Relaxed structures from a DFT study of these cases:
- Al in place of one W atom 1.2 Å below the Si-terminated tetragonal WSi2(112) surface
- Al in place of one W atom 3.1 Å below the Si-terminated tetragonal WSi2(112) surface
- Al in place of one W atom 5.1 Å below the Si-terminated tetragonal WSi2(112) surface

They can include metastable forms, forms that only their symmetry keeps from distorting, and reference structures, such as a clean host or a free molecule. Many lattices were held, and may come from another functional. Learned potentials proposed many of the starting structures, and made any amorphous part.

A slab (1 Al, 48 Si and 19 W atoms), relaxed in rev-vdW-DF2 with the first 20 atoms held:
68
Lattice="9.1245 0 0 -4.5622 9.0855 0 0 0 24" pbc="T T F"
Si 2.281 3.577 5.5
Si 6.843 3.577 5.5
Si -2.281 8.12 5.5
Si 2.281 8.12 5.5
Si 0 2.423 6.17
Si 4.562 2.423 6.17
Si 0 6.966 6.17
Si 4.562 6.966 6.17
W 2.281 1.302 6.821
W 6.843 1.302 6.821
W -2.281 5.844 6.821
W 2.281 5.844 6.821
Si 0 0.18 7.473
Si 4.562 0.18 7.473
Si 0 4.723 7.473
Si 4.562 4.723 7.473
Si 2.281 3.569 8.143
Si 6.843 3.569 8.143
Si -2.281 8.111 8.143
Si 2.281 8.111 8.143
W -0.004 2.44 8.82
W 4.566 2.441 8.82
W -0.001 6.982 8.816
W 4.561 6.983 8.817
Si 2.28 1.3 9.413
Si 6.842 1.299 9.419
Si -2.282 5.846 9.416
Si 2.28 5.846 9.418
Si 0 0.156 10.108
Si 4.561 0.155 10.105
Si 0.003 4.701 10.11
Si 4.562 4.702 10.11
W 2.281 3.562 10.763
W 6.843 3.573 10.789
W -2.283 8.115 10.762
W 2.28 8.107 10.782
Si 0.004 2.44 11.46
Si 4.555 2.439 11.457
Si 0.002 6.983 11.453
Si 4.557 6.982 11.456
Si 2.277 1.298 12.097
Si 6.843 1.291 12.093
Si -2.282 5.849 12.092
Si 2.283 5.817 12.068
W -0.019 0.148 12.739
W 4.577 0.149 12.736
W -0.003 4.71 12.734
W 4.569 4.704 12.73
Si 2.282 3.559 13.365
Si 6.841 3.56 13.354
Si -2.281 8.103 13.354
Si 2.274 8.13 13.404
Si 0.016 2.483 14.231
Si 4.548 2.476 14.218
Si -0.062 6.978 14.217
Si 4.619 6.971 14.223
W 2.281 1.259 14.648
W -2.279 5.799 14.65
W 6.842 1.278 14.658
Al 2.28 5.817 14.748
Si -0.029 0.153 15.361
Si 4.571 0.16 15.356
Si -0.014 4.753 15.43
Si 4.579 4.758 15.427
Si 6.867 3.482 15.845
Si -2.334 8.033 15.868
Si 2.29 3.406 15.981
Si 2.224 8.221 16.157

A slab (1 Al, 48 Si and 19 W atoms), relaxed in rev-vdW-DF2 with the first 20 atoms held:
68
Lattice="9.1245 0 0 -4.5622 9.0855 0 0 0 24" pbc="T T F"
Si 2.281 3.577 5.5
Si 6.843 3.577 5.5
Si -2.281 8.12 5.5
Si 2.281 8.12 5.5
Si 0 2.423 6.17
Si 4.562 2.423 6.17
Si 0 6.966 6.17
Si 4.562 6.966 6.17
W 2.281 1.302 6.821
W 6.843 1.302 6.821
W -2.281 5.844 6.821
W 2.281 5.844 6.821
Si 0 0.18 7.473
Si 4.562 0.18 7.473
Si 0 4.723 7.473
Si 4.562 4.723 7.473
Si 2.281 3.569 8.143
Si 6.843 3.569 8.143
Si -2.281 8.111 8.143
Si 2.281 8.111 8.143
W 0.001 2.427 8.813
W -0.001 6.978 8.831
W 4.562 6.979 8.826
W 4.562 2.451 8.863
Si 2.279 1.298 9.424
Si 6.844 1.298 9.423
Si -2.289 5.844 9.418
Si 2.288 5.845 9.42
Si 0.002 4.674 10.043
Si -0.001 0.142 10.107
Si 4.564 0.153 10.122
Si 4.563 4.71 10.127
W 2.249 3.581 10.8
W 6.877 3.582 10.8
W -2.279 8.102 10.783
W 2.277 8.104 10.783
Si 0.002 2.387 11.398
Si 4.563 2.438 11.49
Si 0 7.02 11.457
Si 4.561 7.005 11.478
Si 2.28 1.287 12.113
Si 6.845 1.287 12.112
Si -2.329 5.847 12.107
Si 2.327 5.847 12.112
W 4.563 0.147 12.74
W 0.002 0.165 12.73
Al -0.007 4.71 12.696
W 4.564 4.699 12.739
Si 2.385 3.543 13.382
Si 6.742 3.541 13.387
Si -2.266 8.097 13.397
Si 2.267 8.096 13.405
Si 4.563 6.998 14.229
Si 4.561 2.474 14.294
Si -0.007 2.418 14.359
Si 0.004 7.112 14.448
W -2.276 5.806 14.649
W 2.286 1.283 14.661
W 6.839 1.283 14.657
W 2.29 5.811 14.654
Si -0.008 0.146 15.344
Si -0.024 4.714 15.295
Si 4.563 0.221 15.392
Si 4.55 4.748 15.387
Si 2.124 3.519 15.915
Si 6.763 3.519 15.946
Si -2.357 8.043 15.962
Si 2.287 8.044 15.985

A slab (1 Al, 48 Si and 19 W atoms), relaxed in rev-vdW-DF2 with the first 20 atoms held:
68
Lattice="9.1245 0 0 -4.5622 9.0855 0 0 0 24" pbc="T T F"
Si 2.281 3.577 5.5
Si 6.843 3.577 5.5
Si -2.281 8.12 5.5
Si 2.281 8.12 5.5
Si 0 2.423 6.17
Si 4.562 2.423 6.17
Si 0 6.966 6.17
Si 4.562 6.966 6.17
W 2.281 1.302 6.821
W 6.843 1.302 6.821
W -2.281 5.844 6.821
W 2.281 5.844 6.821
Si 0 0.18 7.473
Si 4.562 0.18 7.473
Si 0 4.723 7.473
Si 4.562 4.723 7.473
Si 2.281 3.569 8.143
Si 6.843 3.569 8.143
Si -2.281 8.111 8.143
Si 2.281 8.111 8.143
W 0 2.433 8.808
W 4.562 2.444 8.847
W -0.001 6.976 8.838
W 4.561 6.984 8.825
Si 2.273 1.298 9.421
Si 6.851 1.299 9.42
Si -2.285 5.839 9.411
Si 2.283 5.84 9.412
Si 4.563 0.145 10.126
Si 0 0.166 10.116
Si 0 4.686 10.13
Si 4.562 4.715 10.107
W 2.262 3.569 10.79
W 6.86 3.57 10.788
W -2.276 8.101 10.785
W 2.276 8.102 10.785
Si 4.56 2.425 11.427
Si -0.001 2.484 11.444
Si 0 6.991 11.469
Si 4.562 6.988 11.45
Si 2.271 1.283 12.102
Si 6.853 1.284 12.103
Si -2.294 5.836 12.088
Si 2.296 5.837 12.089
W 0.002 0.185 12.72
W 4.563 4.686 12.696
W 4.561 0.167 12.764
Al 0.002 4.882 13.215
Si 2.408 3.562 13.352
Si 6.72 3.563 13.351
Si -2.235 8.088 13.392
Si 2.236 8.088 13.39
Si 4.567 2.452 14.026
Si 0 2.305 14.156
Si 4.565 7.02 14.211
W -2.345 5.826 14.633
W 2.348 5.828 14.635
W 2.312 1.281 14.706
W 6.817 1.281 14.704
Si 0 6.987 14.656
Si 4.567 0.164 15.345
Si 0.005 0.161 15.356
Si 4.564 4.75 15.381
Si 1.452 3.635 15.647
Si -1.459 3.63 15.653
Si -2.377 8.015 15.924
Si 2.399 8.014 15.918
Si 4.512 2.43 16.409

A slab (1 Al, 48 Si and 19 W atoms), relaxed in rev-vdW-DF2 with the first 20 atoms held:
68
Lattice="9.1245 0 0 -4.5622 9.0855 0 0 0 24" pbc="T T F"
Si 2.281 3.577 5.5
Si 6.843 3.577 5.5
Si -2.281 8.12 5.5
Si 2.281 8.12 5.5
Si 0 2.423 6.17
Si 4.562 2.423 6.17
Si 0 6.966 6.17
Si 4.562 6.966 6.17
W 2.281 1.302 6.821
W 6.843 1.302 6.821
W -2.281 5.844 6.821
W 2.281 5.844 6.821
Si 0 0.18 7.473
Si 4.562 0.18 7.473
Si 0 4.723 7.473
Si 4.562 4.723 7.473
Si 2.281 3.569 8.143
Si 6.843 3.569 8.143
Si -2.281 8.111 8.143
Si 2.281 8.111 8.143
W -0.004 2.429 8.835
W 4.565 2.429 8.835
W 0.018 6.988 8.848
W 4.544 6.987 8.849
Si 2.28 1.309 9.414
Si 6.843 1.33 9.405
Si -2.281 5.843 9.437
Si 2.282 5.809 9.375
Si 0.06 0.161 10.116
Si 4.502 0.161 10.116
Si 0.002 4.701 10.121
Si 4.56 4.7 10.119
W 2.282 3.585 10.768
W 6.841 3.557 10.781
W -2.281 8.108 10.769
Al 2.283 8.118 10.808
Si -0.001 2.443 11.483
Si 4.564 2.444 11.484
Si -0.054 6.98 11.487
Si 4.622 6.979 11.487
Si 2.28 1.288 12.095
Si -2.279 5.823 12.125
Si 2.281 5.815 12.149
Si 6.842 1.335 12.179
W -0.027 0.142 12.712
W 4.589 0.144 12.712
W 0.004 4.705 12.737
W 4.56 4.706 12.738
Si 2.281 3.549 13.374
Si 6.844 3.56 13.396
Si -2.279 8.076 13.373
Si 2.278 8.107 13.473
Si -0.003 2.475 14.299
Si 4.561 2.477 14.299
Si -0.007 7 14.314
Si 4.563 7.001 14.311
W 2.282 1.249 14.635
W 6.844 1.283 14.698
W -2.28 5.802 14.683
W 2.282 5.803 14.68
Si -0.024 0.169 15.358
Si 4.556 0.169 15.356
Si -0.001 4.709 15.376
Si 4.545 4.708 15.376
Si 2.227 3.47 15.919
Si 6.783 3.491 15.945
Si -2.385 8.035 15.926
Si 2.181 8.025 15.993
